Relaxed structures from a DFT study of CH3O adsorbed on Ru(0001) precovered with 1.3 (EtCp) per nm²

They can include metastable forms and reference structures, such as a clean host or a free molecule. Learned potentials proposed many of the starting structures, and made any amorphous part.

A slab (C15H21ORu100), relaxed in rev-vdW-DF2 with the first 50 atoms held:
137
Lattice="13.5531 0 0 -6.7765 11.7373 0 0 0 25" pbc="T T F"
Ru 0 1.565 6
Ru 2.711 1.565 6
Ru 5.421 1.565 6
Ru 8.132 1.565 6
Ru 10.842 1.565 6
Ru -1.355 3.912 6
Ru 1.355 3.912 6
Ru 4.066 3.912 6
Ru 6.777 3.912 6
Ru 9.487 3.912 6
Ru -2.711 6.26 6
Ru 0 6.26 6
Ru 2.711 6.26 6
Ru 5.421 6.26 6
Ru 8.132 6.26 6
Ru -4.066 8.607 6
Ru -1.355 8.607 6
Ru 1.355 8.607 6
Ru 4.066 8.607 6
Ru 6.776 8.607 6
Ru -5.421 10.955 6
Ru -2.711 10.955 6
Ru 0 10.955 6
Ru 2.711 10.955 6
Ru 5.421 10.955 6
Ru 1.355 0.782 8.138
Ru 4.066 0.782 8.138
Ru 6.777 0.782 8.138
Ru 9.487 0.782 8.138
Ru 12.198 0.782 8.138
Ru 0 3.13 8.138
Ru 2.711 3.13 8.138
Ru 5.421 3.13 8.138
Ru 8.132 3.13 8.138
Ru 10.843 3.13 8.138
Ru -1.355 5.477 8.138
Ru 1.355 5.477 8.138
Ru 4.066 5.477 8.138
Ru 6.777 5.477 8.138
Ru 9.487 5.477 8.138
Ru -2.711 7.825 8.138
Ru 0 7.825 8.138
Ru 2.711 7.825 8.138
Ru 5.421 7.825 8.138
Ru 8.132 7.825 8.138
Ru -4.066 10.172 8.138
Ru -1.355 10.172 8.138
Ru 1.355 10.172 8.138
Ru 4.066 10.172 8.138
Ru 6.777 10.172 8.138
Ru -0.008 1.562 10.239
Ru 2.707 1.562 10.292
Ru 5.426 1.578 10.259
Ru 8.134 1.577 10.292
Ru 10.84 1.563 10.279
Ru -1.35 3.92 10.264
Ru 1.361 3.914 10.268
Ru 4.061 3.912 10.283
Ru 6.776 3.908 10.274
Ru 9.478 3.915 10.261
Ru -2.708 6.266 10.277
Ru 0.006 6.264 10.287
Ru 2.711 6.26 10.274
Ru 5.415 6.266 10.284
Ru 8.13 6.262 10.269
Ru -4.062 8.609 10.273
Ru -1.355 8.608 10.283
Ru 1.354 8.612 10.272
Ru 4.066 8.609 10.271
Ru 6.772 8.609 10.278
Ru -2.714 10.949 10.261
Ru -5.422 10.959 10.274
Ru 0.01 10.951 10.264
Ru 2.707 10.956 10.282
Ru 5.42 10.954 10.274
Ru 9.495 0.739 12.326
Ru 12.174 0.744 12.337
Ru 4.101 0.763 12.323
Ru 6.762 0.757 12.345
Ru 0.014 3.138 12.348
Ru 5.42 3.162 12.329
Ru -1.322 5.517 12.333
Ru 1.354 5.516 12.335
Ru 4.075 5.495 12.332
Ru 6.731 5.502 12.333
Ru 9.473 5.512 12.342
Ru -0.001 7.823 12.34
Ru 2.711 7.825 12.34
Ru 5.411 7.836 12.34
Ru -2.7 7.86 12.338
Ru 8.125 7.855 12.327
Ru -4.09 10.124 12.33
Ru 1.4 10.149 12.339
Ru 6.77 10.141 12.333
Ru 4.073 10.177 12.343
Ru 1.351 0.764 12.381
Ru 2.729 3.136 12.436
Ru 8.139 3.128 12.431
Ru 10.83 3.123 12.354
Ru -1.347 10.189 12.354
O -1.277 11.68 13.913
C 0.356 1.628 14.421
C 10.659 4.516 14.394
C 1.682 1.038 14.505
C 2.625 2.185 14.521
C 0.441 3.084 14.463
C 10.362 3.099 14.481
C 1.879 3.409 14.528
C 9.419 5.27 14.481
C 8.889 2.984 14.589
C 8.33 4.3 14.621
H 6.5 5.477 14.55
H -0.538 1.075 14.738
H 5.819 2.994 14.661
H -1.929 4.96 14.666
H 3.631 2.095 14.932
H 2.251 4.35 14.937
H 9.371 6.255 14.949
H -3.947 10.993 14.914
H 8.402 2.108 15.02
H 11.025 2.385 14.973
H -0.294 3.679 15.009
C 7.015 4.727 15.212
H -5.684 10.822 15.15
C -4.841 11.517 15.307
C -1.067 11.496 15.312
H -0.066 11.068 15.48
C 6.041 3.616 15.558
H -1.827 10.805 15.713
H 5.632 0.73 15.829
H 5.09 4.027 15.927
H 7.244 5.321 16.119
H 6.456 2.943 16.325
C 2.113 0.063 16.806
H 2.973 0.724 16.991
H 1.218 0.554 17.219
H -4.5 10.866 17.362

A slab (C15H21ORu100), relaxed in rev-vdW-DF2 with the first 50 atoms held:
137
Lattice="13.5531 0 0 -6.7765 11.7373 0 0 0 25" pbc="T T F"
Ru 0 1.565 6
Ru 2.711 1.565 6
Ru 5.421 1.565 6
Ru 8.132 1.565 6
Ru 10.842 1.565 6
Ru -1.355 3.912 6
Ru 1.355 3.912 6
Ru 4.066 3.912 6
Ru 6.777 3.912 6
Ru 9.487 3.912 6
Ru -2.711 6.26 6
Ru 0 6.26 6
Ru 2.711 6.26 6
Ru 5.421 6.26 6
Ru 8.132 6.26 6
Ru -4.066 8.607 6
Ru -1.355 8.607 6
Ru 1.355 8.607 6
Ru 4.066 8.607 6
Ru 6.776 8.607 6
Ru -5.421 10.955 6
Ru -2.711 10.955 6
Ru 0 10.955 6
Ru 2.711 10.955 6
Ru 5.421 10.955 6
Ru 1.355 0.782 8.138
Ru 4.066 0.782 8.138
Ru 6.777 0.782 8.138
Ru 9.487 0.782 8.138
Ru 12.198 0.782 8.138
Ru 0 3.13 8.138
Ru 2.711 3.13 8.138
Ru 5.421 3.13 8.138
Ru 8.132 3.13 8.138
Ru 10.843 3.13 8.138
Ru -1.355 5.477 8.138
Ru 1.355 5.477 8.138
Ru 4.066 5.477 8.138
Ru 6.777 5.477 8.138
Ru 9.487 5.477 8.138
Ru -2.711 7.825 8.138
Ru 0 7.825 8.138
Ru 2.711 7.825 8.138
Ru 5.421 7.825 8.138
Ru 8.132 7.825 8.138
Ru -4.066 10.172 8.138
Ru -1.355 10.172 8.138
Ru 1.355 10.172 8.138
Ru 4.066 10.172 8.138
Ru 6.777 10.172 8.138
Ru 0.001 1.567 10.27
Ru 2.709 1.57 10.274
Ru 5.42 1.563 10.28
Ru 8.138 1.567 10.278
Ru 10.836 1.569 10.29
Ru -1.354 3.916 10.26
Ru 1.364 3.914 10.257
Ru 4.062 3.904 10.281
Ru 6.777 3.912 10.28
Ru 9.483 3.91 10.27
Ru -2.708 6.265 10.272
Ru -0.004 6.256 10.268
Ru 2.708 6.261 10.281
Ru 5.422 6.258 10.27
Ru 8.128 6.266 10.287
Ru -4.065 8.611 10.275
Ru -1.361 8.608 10.265
Ru 1.351 8.611 10.284
Ru 4.063 8.603 10.252
Ru 6.779 8.601 10.251
Ru -5.418 10.958 10.279
Ru -2.706 10.956 10.274
Ru -0.005 10.954 10.273
Ru 2.709 10.964 10.288
Ru 5.418 10.955 10.284
Ru 1.388 0.793 12.323
Ru 4.059 0.784 12.343
Ru 6.734 0.79 12.338
Ru 12.216 0.772 12.314
Ru 2.728 3.118 12.337
Ru 5.416 3.136 12.334
Ru 8.088 3.143 12.331
Ru -1.348 5.5 12.347
Ru 1.396 5.485 12.324
Ru 4.064 5.453 12.337
Ru 6.773 5.456 12.327
Ru 0.009 7.847 12.331
Ru 2.671 7.811 12.327
Ru 8.159 7.832 12.334
Ru -2.717 7.868 12.332
Ru 1.319 10.138 12.322
Ru -4.03 10.185 12.332
Ru -1.362 10.156 12.342
Ru 9.44 0.78 12.405
Ru 0.014 3.129 12.406
Ru 10.854 3.137 12.37
Ru 9.447 5.502 12.35
Ru 5.421 7.813 12.36
Ru 4.066 10.166 12.399
Ru 6.806 10.182 12.399
H 9.249 5.676 14.314
O 9.255 0.851 14.405
C 6.659 9.105 14.436
H 7.156 0.77 14.54
C -0.685 2.878 14.518
C 11.396 3.009 14.532
C -0.127 4.202 14.483
C -1.23 5.174 14.484
C 5.489 8.198 14.488
C 4.317 9.097 14.478
C 4.742 10.471 14.501
C 6.221 10.479 14.499
C -2.472 4.41 14.558
H 4.186 5.567 14.609
H 0.873 4.451 14.844
H 3.337 8.775 14.838
H 7.636 8.78 14.808
H 10.725 2.238 14.921
H 8.509 3.264 14.895
H 1.247 10.966 14.889
H 4.127 11.284 14.897
C 8.105 0.338 14.991
H -0.169 2.025 14.961
H -1.134 6.143 14.98
H 6.81 11.268 14.969
C 9.802 5.012 15.066
H 6.463 6.424 15.19
C 5.576 7.029 15.458
C 8.794 4.028 15.641
C 4.357 6.126 15.557
H 10.074 5.779 15.816
H 3.433 6.682 15.776
H 7.877 4.548 15.952
H 8.072 0.599 16.068
H 4.496 5.364 16.339
H 9.214 3.499 16.51
H 5.782 7.451 16.463

A slab (C15H21ORu100), relaxed in rev-vdW-DF2 with the first 50 atoms held:
137
Lattice="13.5531 0 0 -6.7765 11.7373 0 0 0 25" pbc="T T F"
Ru 0 1.565 6
Ru 2.711 1.565 6
Ru 5.421 1.565 6
Ru 8.132 1.565 6
Ru 10.842 1.565 6
Ru -1.355 3.912 6
Ru 1.355 3.912 6
Ru 4.066 3.912 6
Ru 6.777 3.912 6
Ru 9.487 3.912 6
Ru -2.711 6.26 6
Ru 0 6.26 6
Ru 2.711 6.26 6
Ru 5.421 6.26 6
Ru 8.132 6.26 6
Ru -4.066 8.607 6
Ru -1.355 8.607 6
Ru 1.355 8.607 6
Ru 4.066 8.607 6
Ru 6.776 8.607 6
Ru -5.421 10.955 6
Ru -2.711 10.955 6
Ru 0 10.955 6
Ru 2.711 10.955 6
Ru 5.421 10.955 6
Ru 1.355 0.782 8.138
Ru 4.066 0.782 8.138
Ru 6.777 0.782 8.138
Ru 9.487 0.782 8.138
Ru 12.198 0.782 8.138
Ru 0 3.13 8.138
Ru 2.711 3.13 8.138
Ru 5.421 3.13 8.138
Ru 8.132 3.13 8.138
Ru 10.843 3.13 8.138
Ru -1.355 5.477 8.138
Ru 1.355 5.477 8.138
Ru 4.066 5.477 8.138
Ru 6.777 5.477 8.138
Ru 9.487 5.477 8.138
Ru -2.711 7.825 8.138
Ru 0 7.825 8.138
Ru 2.711 7.825 8.138
Ru 5.421 7.825 8.138
Ru 8.132 7.825 8.138
Ru -4.066 10.172 8.138
Ru -1.355 10.172 8.138
Ru 1.355 10.172 8.138
Ru 4.066 10.172 8.138
Ru 6.777 10.172 8.138
Ru 4.071 3.913 10.243
Ru -2.714 6.258 10.238
Ru -0.002 1.564 10.271
Ru 2.705 1.573 10.284
Ru 5.43 1.574 10.281
Ru 8.136 1.564 10.27
Ru 10.839 1.564 10.28
Ru -1.354 3.914 10.277
Ru 1.356 3.906 10.284
Ru 6.774 3.901 10.292
Ru 9.486 3.909 10.278
Ru -0.006 6.256 10.266
Ru 2.718 6.267 10.278
Ru 5.413 6.271 10.288
Ru 8.133 6.263 10.274
Ru -4.061 8.615 10.263
Ru -1.348 8.608 10.262
Ru 1.354 8.607 10.283
Ru 4.065 8.605 10.272
Ru 6.768 8.606 10.261
Ru -5.415 10.961 10.275
Ru -2.706 10.953 10.283
Ru 0.004 10.956 10.278
Ru 2.708 10.959 10.287
Ru 5.419 10.957 10.272
Ru 4.064 0.74 12.33
Ru 1.369 0.818 12.338
Ru 6.784 0.781 12.341
Ru 9.484 0.789 12.346
Ru 12.187 0.807 12.331
Ru 0.011 3.094 12.332
Ru 8.142 3.129 12.345
Ru 10.834 3.099 12.332
Ru 9.469 5.436 12.331
Ru 1.35 5.49 12.315
Ru 6.818 5.457 12.315
Ru -2.688 7.831 12.341
Ru 2.723 7.815 12.329
Ru -4.033 10.208 12.333
Ru -1.352 10.206 12.332
Ru 1.363 10.191 12.332
Ru 4.024 10.197 12.336
Ru 6.764 10.201 12.34
Ru 2.712 3.122 12.37
Ru 5.431 3.12 12.37
Ru -1.351 5.45 12.394
Ru 4.056 5.47 12.356
Ru 0.031 7.821 12.434
Ru 5.43 7.821 12.44
Ru 8.127 7.818 12.353
O 4.067 3.912 13.858
C -2.28 6.255 14.437
C 7.954 9.193 14.391
C -0.937 5.713 14.518
C -0.029 6.89 14.513
C -2.245 7.717 14.453
C 7.677 7.773 14.479
C -0.818 8.091 14.511
C 6.702 9.93 14.475
C 6.206 7.636 14.586
C 5.625 8.942 14.62
H 3.784 10.097 14.61
H 3.125 7.609 14.704
H -4.64 9.648 14.669
H -3.154 5.68 14.768
H 0.972 6.837 14.944
H -0.478 9.042 14.924
H 0.329 4.026 14.96
H 5.732 6.754 15.018
H 8.352 7.067 14.967
H -2.992 8.289 15.01
H 6.642 10.909 14.957
H -1.398 3.72 15.158
C 4.319 9.346 15.25
C 4.053 3.897 15.287
C -0.614 4.477 15.329
H 4.015 2.854 15.637
H 3.166 4.445 15.646
C 3.365 8.218 15.603
H 4.971 4.378 15.663
H 2.422 8.615 16.006
H 4.567 9.925 16.161
H 3.806 7.535 16.347
C -0.491 4.78 16.829
H 0.313 5.506 17.027
H -1.428 5.202 17.223
H -0.265 3.864 17.393

A slab (C15H21ORu100), relaxed in rev-vdW-DF2 with the first 50 atoms held:
137
Lattice="13.5531 0 0 -6.7765 11.7373 0 0 0 25" pbc="T T F"
Ru 0 1.565 6
Ru 2.711 1.565 6
Ru 5.421 1.565 6
Ru 8.132 1.565 6
Ru 10.842 1.565 6
Ru -1.355 3.912 6
Ru 1.355 3.912 6
Ru 4.066 3.912 6
Ru 6.777 3.912 6
Ru 9.487 3.912 6
Ru -2.711 6.26 6
Ru 0 6.26 6
Ru 2.711 6.26 6
Ru 5.421 6.26 6
Ru 8.132 6.26 6
Ru -4.066 8.607 6
Ru -1.355 8.607 6
Ru 1.355 8.607 6
Ru 4.066 8.607 6
Ru 6.776 8.607 6
Ru -5.421 10.955 6
Ru -2.711 10.955 6
Ru 0 10.955 6
Ru 2.711 10.955 6
Ru 5.421 10.955 6
Ru 1.355 0.782 8.138
Ru 4.066 0.782 8.138
Ru 6.777 0.782 8.138
Ru 9.487 0.782 8.138
Ru 12.198 0.782 8.138
Ru 0 3.13 8.138
Ru 2.711 3.13 8.138
Ru 5.421 3.13 8.138
Ru 8.132 3.13 8.138
Ru 10.843 3.13 8.138
Ru -1.355 5.477 8.138
Ru 1.355 5.477 8.138
Ru 4.066 5.477 8.138
Ru 6.777 5.477 8.138
Ru 9.487 5.477 8.138
Ru -2.711 7.825 8.138
Ru 0 7.825 8.138
Ru 2.711 7.825 8.138
Ru 5.421 7.825 8.138
Ru 8.132 7.825 8.138
Ru -4.066 10.172 8.138
Ru -1.355 10.172 8.138
Ru 1.355 10.172 8.138
Ru 4.066 10.172 8.138
Ru 6.777 10.172 8.138
Ru -0.003 1.558 10.237
Ru -4.06 8.61 10.238
Ru 2.708 1.568 10.262
Ru 5.424 1.567 10.271
Ru 8.129 1.568 10.267
Ru 10.836 1.566 10.273
Ru -1.352 3.919 10.273
Ru 1.361 3.913 10.268
Ru 4.064 3.912 10.284
Ru 6.78 3.907 10.274
Ru 9.476 3.906 10.256
Ru -2.696 6.267 10.28
Ru 0.008 6.263 10.286
Ru 2.712 6.259 10.276
Ru 5.417 6.262 10.284
Ru 8.127 6.264 10.282
Ru -1.347 8.606 10.276
Ru 1.357 8.613 10.275
Ru 4.065 8.609 10.276
Ru 6.774 8.604 10.289
Ru -5.414 10.957 10.281
Ru -2.717 10.96 10.282
Ru 0.007 10.956 10.277
Ru 2.707 10.951 10.282
Ru 5.418 10.953 10.275
Ru 9.482 0.74 12.324
Ru 12.179 0.747 12.327
Ru 4.097 0.766 12.326
Ru 6.758 0.767 12.334
Ru 5.431 3.123 12.328
Ru 10.83 3.115 12.34
Ru -1.323 5.524 12.332
Ru 1.357 5.507 12.334
Ru 4.082 5.497 12.335
Ru 6.735 5.495 12.324
Ru 9.467 5.462 12.347
Ru -2.702 7.846 12.349
Ru 0 7.827 12.343
Ru 2.713 7.827 12.338
Ru 5.416 7.828 12.346
Ru -1.307 10.198 12.328
Ru 1.356 10.168 12.348
Ru 4.077 10.173 12.343
Ru 6.731 10.173 12.326
Ru 1.362 0.774 12.369
Ru 0.012 3.139 12.36
Ru 2.734 3.15 12.434
Ru 8.137 7.834 12.352
Ru -4.055 10.15 12.351
Ru 8.124 3.122 12.466
O -3.978 8.594 13.887
C 0.285 1.849 14.396
C 10.535 4.587 14.397
C 1.573 1.158 14.483
C 2.592 2.233 14.506
C 10.458 3.134 14.46
C 0.48 3.286 14.469
C 1.94 3.511 14.522
C 9.198 5.137 14.469
H 5.676 2.705 14.624
C 9.024 2.797 14.564
C 8.253 4.006 14.611
H -0.636 1.349 14.718
H -2.125 5.16 14.679
H 3.583 2.058 14.925
H 2.38 4.415 14.949
H 8.976 6.093 14.944
H 8.683 1.845 14.973
H 11.211 2.54 14.98
H -0.221 3.95 14.977
H 6.436 5.093 14.979
H -5.805 10.939 15.133
H -4.06 11.233 15.162
C -3.723 8.589 15.295
C 6.998 4.243 15.418
C -5.037 11.693 15.383
H -2.929 9.317 15.525
C 6.068 3.059 15.604
H -3.381 7.59 15.607
H -4.646 8.851 15.835
H 6.576 2.196 16.061
H 5.209 3.333 16.234
H 7.334 4.596 16.414
C 1.656 0.322 16.872
H 0.675 0.754 17.12
H 2.428 1.058 17.143
H -4.975 11.169 17.503
